Relaxed structures from a DFT study of the Al-terminated θ-CuAl2(110) / C54 TiSi2(001) junction

They can include metastable forms and reference structures, such as a clean host or a free molecule. Learned potentials proposed many of the starting structures, and made any amorphous part.

The stack (10 Al, 6 Cu, 10 Si and 5 Ti atoms), relaxed in r2SCAN under constraints:
31
Lattice="4.7785 0 0 -2.3999 4.188 0 0 0 34" pbc="T T F"
Al 2.382 2.854 6.5
Cu 1.193 0.76 7.289
Cu 3.582 0.76 7.287
Al -0.007 2.854 8.077
Al -0.002 0.009 9.426
Al 2.387 1.511 9.426
Al -0.007 2.854 10.776
Cu 1.193 0.76 11.537
Cu 3.582 0.76 11.555
Al 2.382 2.854 12.293
Al 2.402 0.031 13.652
Al -0.016 1.489 13.652
Al 2.382 2.854 14.898
Cu -0.007 2.854 15.905
Al 1.193 0.76 16.022
Cu 3.582 0.76 15.983
Ti 2.382 2.854 17.817
Si 2.445 0.062 18.049
Si -0.059 1.459 18.049
Si 0.051 0.047 20.085
Si 2.335 1.474 20.085
Ti -0.007 2.854 20.124
Ti 3.582 0.76 22.214
Si 1.228 2.177 22.234
Si -1.242 3.532 22.234
Ti 1.193 0.76 24.357
Si -1.172 2.174 24.361
Si 1.158 3.535 24.361
Si 2.417 0.08 26.486
Si -0.031 1.441 26.486
Ti 2.382 2.854 26.49

The stack (10 Al, 6 Cu, 10 Si and 5 Ti atoms), relaxed in r2SCAN under constraints:
31
Lattice="4.7785 0 0 -2.3999 4.188 0 0 0 34" pbc="T T F"
Al 2.382 2.854 6.5
Cu 1.193 0.76 7.289
Cu 3.582 0.76 7.287
Al -0.007 2.854 8.077
Al -0.002 0.009 9.426
Al 2.387 1.511 9.426
Al -0.007 2.854 10.776
Cu 1.192 0.76 11.547
Cu 3.582 0.76 11.553
Al 2.382 2.854 12.307
Al 2.405 0.022 13.667
Al -0.021 1.497 13.667
Al 2.381 2.853 14.92
Cu 3.581 0.759 15.886
Al 1.192 0.759 16.055
Cu -0.008 2.853 16.056
Ti 2.381 2.852 17.827
Si 2.439 0.012 18.082
Si -0.057 1.505 18.081
Si 1.245 2.108 20.138
Si -1.263 3.598 20.138
Ti 3.581 0.759 20.189
Si 0.048 0.068 22.303
Si 2.334 1.45 22.303
Ti -0.009 2.852 22.281
Si 2.415 0.079 24.447
Si -0.033 1.439 24.447
Ti 2.381 2.853 24.443
Ti 1.191 0.759 26.576
Si -1.174 2.173 26.572
Si 1.156 3.533 26.572

The stack (10 Al, 6 Cu, 10 Si and 5 Ti atoms), relaxed in r2SCAN under constraints:
31
Lattice="4.7785 0 0 -2.3999 4.188 0 0 0 34" pbc="T T F"
Al 2.382 2.854 6.5
Cu 1.193 0.76 7.289
Cu 3.582 0.76 7.287
Al -0.007 2.854 8.077
Al -0.002 0.009 9.426
Al 2.387 1.511 9.426
Al -0.007 2.854 10.776
Cu 1.193 0.76 11.551
Cu 3.582 0.76 11.559
Al 2.382 2.854 12.284
Al 2.388 0.05 13.665
Al -0.002 1.469 13.665
Al 2.382 2.854 14.888
Cu 1.193 0.76 15.983
Cu 3.583 0.759 15.963
Al -0.007 2.854 16.01
Ti 2.383 2.854 17.823
Si 2.397 0.183 18.044
Si -0.011 1.337 18.044
Si 0.047 0.028 20.091
Si 2.341 1.492 20.091
Ti -0.006 2.854 20.072
Ti 3.583 0.76 22.198
Si 1.217 2.184 22.21
Si -1.229 3.525 22.211
Ti 1.194 0.76 24.333
Si -1.171 2.174 24.337
Si 1.159 3.534 24.337
Si 2.418 0.08 26.462
Si -0.03 1.44 26.462
Ti 2.383 2.854 26.466

One of the parted halves (10 Al and 6 Cu atoms), relaxed in r2SCAN with the first 7 atoms held:
16
Lattice="4.7785 0 0 -2.3999 4.188 0 0 0 34" pbc="T T F"
Al 2.382 2.854 6.5
Cu 1.193 0.76 7.289
Cu 3.582 0.76 7.287
Al -0.007 2.854 8.077
Al -0.002 0.009 9.426
Al 2.387 1.511 9.426
Al -0.007 2.854 10.776
Cu 1.196 0.762 11.542
Cu 3.586 0.761 11.546
Al 2.386 2.857 12.328
Al 2.392 0.038 13.661
Al 0.005 1.491 13.661
Al 2.392 2.86 15.066
Cu 1.203 0.766 15.792
Cu 3.592 0.767 15.789
Al 0.004 2.86 16.299

One of the parted halves (10 Si and 5 Ti atoms), relaxed in r2SCAN with the first 6 atoms held:
15
Lattice="4.7785 0 0 -2.3999 4.188 0 0 0 34" pbc="T T F"
Si 2.415 0.079 24.447
Si -0.033 1.439 24.447
Ti 2.381 2.853 24.443
Ti 1.191 0.759 26.576
Si -1.174 2.173 26.572
Si 1.156 3.533 26.572
Ti 1.192 0.76 18.12
Si -1.18 2.342 18.069
Si 1.163 3.365 18.069
Ti 3.582 0.76 20.115
Si 1.207 2.164 20.213
Si -1.222 3.544 20.213
Si 0.026 0.093 22.308
Si 2.358 1.425 22.308
Ti -0.008 2.853 22.326
